Relaxed structures: P63/mmc Lu(0001) on P6222 NbSi2(0001)

13 cells of Lu(0001) on 7 of NbSi2(0001), with [2-750] along [5-4-10]; the film is strained by +0.3% and +0.3% in the plane and −0.1% along its normal. The learned potential PET-MAD placed the film on the substrate, for up to three pairs of terminations. DFT then relaxed up to 6 Å on each side of the interface, with the rest of the substrate held and the rest of the film rigid, and the same atoms of each slab alone.

The interface (Lu65Nb42Si84), relaxed in r2SCAN+rVV10:
191
Lattice="-2.3923 12.4306 0 -9.5691 -8.2871 0 0 0 38.4" pbc="T T F"
Si -9.63 -6.917 7.116
Si -7.123 -5.508 7.114
Si -7.238 -2.773 7.116
Si -9.515 -1.365 7.114
Si -4.73 -1.365 7.114
Si -9.63 1.371 7.116
Si -4.846 1.371 7.116
Si -7.123 2.779 7.114
Si -2.338 2.779 7.114
Si -7.238 5.514 7.116
Si -2.454 5.514 7.116
Si -4.73 6.922 7.114
Si -4.846 9.658 7.116
Si -2.338 11.066 7.114
Nb -9.568 -4.14 7.176
Nb -4.784 -4.14 7.176
Nb -7.176 0.003 7.176
Nb -2.391 0.003 7.176
Nb -9.568 4.147 7.176
Nb -4.784 4.147 7.176
Nb -2.391 8.29 7.176
Nb -8.377 -6.213 9.312
Si -6.039 -4.795 9.293
Si -8.323 -3.486 9.297
Nb -5.985 -2.069 9.312
Si -8.431 -0.651 9.293
Si -3.646 -0.651 9.293
Si -10.715 0.658 9.297
Si -5.931 0.658 9.297
Si -1.146 0.658 9.297
Nb -8.377 2.074 9.312
Nb -3.592 2.074 9.312
Si -10.823 3.492 9.293
Si -6.039 3.492 9.293
Si -1.254 3.492 9.293
Si -8.323 4.801 9.297
Si -3.539 4.801 9.297
Nb -5.985 6.218 9.312
Nb -1.2 6.218 9.312
Si -3.646 7.636 9.293
Si -5.931 8.945 9.297
Nb -3.592 10.361 9.312
Si -8.321 -4.796 11.483
Si -6.029 -3.487 11.48
Nb -8.373 -2.07 11.479
Nb -3.588 -2.07 11.479
Si -10.713 -0.652 11.483
Si -5.929 -0.653 11.483
Si -1.144 -0.652 11.483
Si -8.422 0.657 11.48
Si -3.637 0.657 11.48
Nb -10.765 2.074 11.479
Nb -5.981 2.074 11.479
Nb -1.196 2.074 11.479
Si -8.321 3.491 11.483
Si -3.537 3.491 11.483
Si -10.814 4.8 11.48
Si -6.029 4.8 11.48
Si -1.245 4.801 11.48
Nb -8.373 6.218 11.479
Nb -3.588 6.217 11.479
Si -5.929 7.635 11.483
Si -3.637 8.944 11.48
Si -4.784 -1.313 13.643
Si -9.555 -6.942 13.709
Si -7.193 -5.47 13.694
Nb -9.565 -4.136 13.7
Nb -4.793 -4.145 13.672
Si -7.197 -2.827 13.681
Si -9.569 -1.336 13.7
Nb -7.182 0.003 13.663
Nb -2.379 0.018 13.656
Si -9.592 1.306 13.658
Si -4.801 1.32 13.668
Si -7.155 2.841 13.677
Si -2.364 2.841 13.667
Nb -9.566 4.146 13.678
Nb -4.781 4.147 13.694
Si -7.149 5.485 13.69
Si -2.402 5.471 13.7
Si -4.802 6.946 13.708
Nb -2.404 8.275 13.682
Si -4.794 9.594 13.668
Si -2.386 11.12 13.671
Nb -5.971 -2.025 15.827
Si -3.651 -0.656 15.801
Nb -8.379 2.033 15.803
Nb -3.578 2.09 15.804
Si -8.309 4.851 15.828
Si -5.933 8.936 15.848
Nb -3.61 10.385 15.832
Si -6.049 -4.79 15.855
Si -8.312 -3.471 15.923
Si -8.453 -0.631 15.871
Si -10.709 0.649 15.896
Si -1.129 0.638 15.865
Si -5.926 0.658 15.866
Si -10.83 3.488 15.871
Si -6.031 3.482 15.914
Si -1.259 3.493 15.922
Si -3.513 4.764 15.93
Nb -1.207 6.204 15.912
Si -3.664 7.62 15.869
Nb -8.364 -6.203 15.962
Nb -5.984 6.211 15.996
Si -8.423 3.508 17.793
Si -6.017 -3.486 17.894
Nb -3.601 -2.088 17.917
Si -3.533 0.693 17.868
Si -3.489 8.917 17.942
Nb -8.303 -1.943 17.999
Nb -5.962 2.006 18.012
Nb -1.114 1.953 17.982
Nb -10.821 2.129 17.999
Nb -3.691 6.207 18.009
Nb -8.335 6.254 18.03
Si -10.84 -0.794 18.189
Si -3.502 3.381 18.163
Si -8.405 -4.704 18.258
Si -5.833 -0.771 18.288
Si -1.349 -0.826 18.288
Si -1.192 4.853 18.262
Si -8.447 0.969 18.352
Si -6.072 4.681 18.354
Si -10.554 4.838 18.395
Si -6.046 7.758 18.382
Lu -3.518 -0.12 20.391
Lu -8.386 3.504 20.428
Lu -5.386 -3.041 20.465
Lu -10.332 0.552 20.528
Lu -1.451 2.987 20.549
Lu -4.382 9.198 20.473
Lu -9.047 -2.688 20.604
Lu -6.958 0.26 20.628
Lu -4.927 3.239 20.6
Lu -2.347 12.095 20.64
Lu -7.546 -5.903 20.697
Lu -2.795 5.989 20.707
Lu -6.36 6.261 20.733
Lu -3.621 -2.057 23.289
Lu -1.625 0.829 23.347
Lu -9.175 -4.625 23.372
Lu -7.125 -1.774 23.362
Lu -10.588 -1.403 23.376
Lu -5.103 1.1 23.387
Lu -8.599 1.465 23.361
Lu -3.091 4.016 23.361
Lu -6.595 4.284 23.391
Lu -10.043 4.612 23.391
Lu -4.535 7.198 23.411
Lu -8.038 7.501 23.418
Lu -2.533 10.051 23.383
Lu -7.501 -5.78 26.078
Lu -5.477 -2.912 26.078
Lu -8.974 -2.593 26.078
Lu -3.453 -0.043 26.078
Lu -6.949 0.276 26.078
Lu -10.446 0.594 26.078
Lu -1.429 2.825 26.078
Lu -4.925 3.144 26.078
Lu -8.422 3.463 26.078
Lu -2.901 6.013 26.078
Lu -6.397 6.332 26.078
Lu -4.373 9.2 26.078
Lu -2.349 12.069 26.078
Lu -9.16 -4.611 28.787
Lu -3.639 -2.061 28.787
Lu -7.136 -1.742 28.787
Lu -10.632 -1.424 28.787
Lu -1.615 0.808 28.787
Lu -5.111 1.126 28.787
Lu -8.608 1.445 28.787
Lu -3.087 3.995 28.787
Lu -6.584 4.314 28.787
Lu -10.08 4.632 28.787
Lu -4.559 7.182 28.787
Lu -8.056 7.501 28.787
Lu -2.535 10.051 28.787
Lu -7.506 -5.79 31.409
Lu -5.482 -2.922 31.409
Lu -8.978 -2.603 31.409
Lu -3.457 -0.053 31.409
Lu -6.954 0.265 31.409
Lu -10.45 0.584 31.409
Lu -1.433 2.815 31.409
Lu -4.93 3.134 31.409
Lu -8.426 3.453 31.409
Lu -2.905 6.003 31.409
Lu -6.402 6.321 31.409
Lu -4.378 9.19 31.409
Lu -2.353 12.059 31.409

The strained slab of P63/mmc Lu(0001) alone (Lu65), relaxed in r2SCAN+rVV10:
65
Lattice="-2.3923 12.4306 0 -9.5691 -8.2871 0 0 0 24" pbc="T T F"
Lu -7.503 -5.765 6.604
Lu -5.478 -2.896 6.6
Lu -8.975 -2.578 6.601
Lu -3.454 -0.027 6.602
Lu -6.951 0.291 6.601
Lu -10.447 0.61 6.601
Lu -1.43 2.842 6.593
Lu -4.926 3.16 6.599
Lu -8.422 3.478 6.598
Lu -2.902 6.028 6.6
Lu -6.399 6.347 6.6
Lu -4.374 9.216 6.598
Lu -2.349 12.085 6.601
Lu -5.667 -4.904 9.28
Lu -9.164 -4.587 9.278
Lu -3.642 -2.036 9.278
Lu -7.139 -1.718 9.278
Lu -10.635 -1.398 9.279
Lu -1.618 0.834 9.277
Lu -5.115 1.151 9.279
Lu -8.611 1.47 9.278
Lu -3.09 4.02 9.277
Lu -6.586 4.339 9.278
Lu -10.082 4.657 9.28
Lu -4.562 7.207 9.277
Lu -2.539 10.076 9.279
Lu -7.501 -5.763 12.007
Lu -5.477 -2.894 12.007
Lu -8.974 -2.575 12.007
Lu -3.453 -0.025 12.007
Lu -6.949 0.293 12.007
Lu -10.446 0.612 12.007
Lu -1.429 2.843 12.007
Lu -4.925 3.162 12.007
Lu -8.422 3.481 12.007
Lu -2.901 6.03 12.007
Lu -6.397 6.349 12.007
Lu -4.373 9.218 12.007
Lu -2.349 12.086 12.007
Lu -9.16 -4.593 14.717
Lu -3.639 -2.043 14.717
Lu -7.136 -1.725 14.717
Lu -10.632 -1.406 14.717
Lu -1.615 0.825 14.717
Lu -5.111 1.144 14.717
Lu -8.608 1.463 14.717
Lu -3.087 4.013 14.717
Lu -6.584 4.331 14.717
Lu -10.08 4.65 14.717
Lu -4.559 7.2 14.717
Lu -8.056 7.519 14.717
Lu -2.535 10.069 14.717
Lu -7.506 -5.773 17.338
Lu -5.482 -2.904 17.338
Lu -8.978 -2.585 17.338
Lu -3.457 -0.036 17.338
Lu -6.954 0.283 17.338
Lu -10.45 0.602 17.338
Lu -1.433 2.833 17.338
Lu -4.93 3.152 17.338
Lu -8.426 3.47 17.338
Lu -2.905 6.02 17.338
Lu -6.402 6.339 17.338
Lu -4.378 9.208 17.338
Lu -2.353 12.076 17.338
